Relaxed structures from a DFT study of CH3C(CH2)(CH3)NH2 adsorbed on Rh(111)

They can include metastable forms and reference structures, such as a clean host or a free molecule. Learned potentials proposed many of the starting structures, and made any amorphous part.

A slab (C4H10NRh64), relaxed in rev-vdW-DF2 with the first 32 atoms held:
79
Lattice="10.7803 0 0 -5.3901 9.336 0 0 0 25" pbc="T T F"
Rh 0 1.556 6
Rh 2.695 1.556 6
Rh 5.39 1.556 6
Rh 8.085 1.556 6
Rh -1.347 3.89 6
Rh 1.347 3.89 6
Rh 4.043 3.89 6
Rh 6.738 3.89 6
Rh -2.695 6.224 6
Rh 0 6.224 6
Rh 2.695 6.224 6
Rh 5.39 6.224 6
Rh -4.043 8.558 6
Rh -1.348 8.558 6
Rh 1.348 8.558 6
Rh 4.043 8.558 6
Rh 1.347 0.778 8.2
Rh 4.043 0.778 8.2
Rh 6.738 0.778 8.2
Rh 9.433 0.778 8.2
Rh 0 3.112 8.2
Rh 2.695 3.112 8.2
Rh 5.39 3.112 8.2
Rh 8.085 3.112 8.2
Rh -1.347 5.446 8.2
Rh 1.347 5.446 8.2
Rh 4.043 5.446 8.2
Rh 6.738 5.446 8.2
Rh -2.695 7.78 8.2
Rh 0 7.78 8.2
Rh 2.695 7.78 8.2
Rh 5.39 7.78 8.2
Rh -0.002 0.005 10.364
Rh 5.376 0.006 10.392
Rh 8.071 0.006 10.365
Rh 1.349 2.333 10.363
Rh 4.045 2.328 10.38
Rh 6.718 2.329 10.389
Rh 9.421 2.34 10.362
Rh -0.01 4.678 10.366
Rh 2.688 4.67 10.361
Rh 5.384 4.668 10.361
Rh 8.079 4.674 10.364
Rh -4.044 7.009 10.363
Rh -1.353 7.019 10.379
Rh 1.336 7.011 10.364
Rh 4.036 7.007 10.364
Rh -2.686 9.335 10.379
Rh -0.015 1.568 12.53
Rh 2.652 1.579 12.52
Rh 8.097 1.567 12.527
Rh -1.357 3.897 12.532
Rh 1.331 3.903 12.532
Rh 4.026 3.916 12.523
Rh 6.733 3.906 12.529
Rh -2.708 6.229 12.527
Rh -0.009 6.222 12.53
Rh 2.69 6.224 12.526
Rh 5.381 6.228 12.53
Rh 1.359 8.548 12.528
Rh -4.067 8.561 12.525
Rh 4.038 8.563 12.528
Rh 5.387 1.562 12.625
Rh -1.36 8.563 12.655
N 5.204 1.559 14.75
H 1.285 8.55 14.681
C -1.529 8.801 14.735
H 4.422 2.212 14.901
H -2.521 9.261 14.897
H 6.042 2.013 15.134
H -1.568 7.779 15.148
C 4.925 0.274 15.488
C 0.843 8.849 15.658
H 6.99 0.115 16.185
H 0.671 7.922 16.222
H 3.458 1.244 16.787
C 4.381 0.65 16.878
H 5.121 1.233 17.451
H -1.246 9.078 17.451

A slab (C4H10NRh64), relaxed in rev-vdW-DF2 with the first 32 atoms held:
79
Lattice="10.7803 0 0 -5.3901 9.336 0 0 0 25" pbc="T T F"
Rh 0 1.556 6
Rh 2.695 1.556 6
Rh 5.39 1.556 6
Rh 8.085 1.556 6
Rh -1.347 3.89 6
Rh 1.347 3.89 6
Rh 4.043 3.89 6
Rh 6.738 3.89 6
Rh -2.695 6.224 6
Rh 0 6.224 6
Rh 2.695 6.224 6
Rh 5.39 6.224 6
Rh -4.043 8.558 6
Rh -1.348 8.558 6
Rh 1.348 8.558 6
Rh 4.043 8.558 6
Rh 1.347 0.778 8.2
Rh 4.043 0.778 8.2
Rh 6.738 0.778 8.2
Rh 9.433 0.778 8.2
Rh 0 3.112 8.2
Rh 2.695 3.112 8.2
Rh 5.39 3.112 8.2
Rh 8.085 3.112 8.2
Rh -1.347 5.446 8.2
Rh 1.347 5.446 8.2
Rh 4.043 5.446 8.2
Rh 6.738 5.446 8.2
Rh -2.695 7.78 8.2
Rh 0 7.78 8.2
Rh 2.695 7.78 8.2
Rh 5.39 7.78 8.2
Rh -0.003 0.018 10.377
Rh 2.689 0.02 10.382
Rh 5.382 0.007 10.362
Rh 8.084 0.007 10.363
Rh -1.343 2.334 10.378
Rh 1.337 2.33 10.398
Rh 4.025 2.333 10.387
Rh 6.734 2.338 10.367
Rh -0.003 4.667 10.357
Rh 2.687 4.666 10.363
Rh 5.384 4.67 10.359
Rh 8.083 4.668 10.364
Rh -4.049 7.016 10.366
Rh -1.355 7.01 10.363
Rh 1.343 7.008 10.363
Rh 4.04 7.013 10.365
Rh 5.396 1.561 12.529
Rh 8.071 1.562 12.529
Rh -1.363 3.907 12.523
Rh 1.336 3.929 12.52
Rh 4.043 3.91 12.522
Rh 6.727 3.898 12.533
Rh -2.703 6.226 12.527
Rh -0.008 6.234 12.527
Rh 2.691 6.235 12.535
Rh 5.381 6.224 12.529
Rh -4.052 8.543 12.52
Rh -1.339 8.55 12.525
Rh 1.34 8.562 12.531
Rh 4.026 8.563 12.527
Rh 2.691 1.557 12.636
Rh -0.011 1.562 12.667
C 0.098 1.802 14.748
H -4.091 8.584 14.678
N 2.583 1.704 14.759
H 2.746 2.708 14.913
H -0.01 2.89 14.918
H 3.4 1.213 15.145
H 9.976 1.315 15.155
C 1.333 1.29 15.496
C -4.051 9.111 15.657
H -4.936 8.787 16.224
H -3.146 8.759 16.179
H 1.431 3.038 16.806
C 1.385 1.94 16.89
H 2.261 1.593 17.461
H 0.482 1.683 17.462
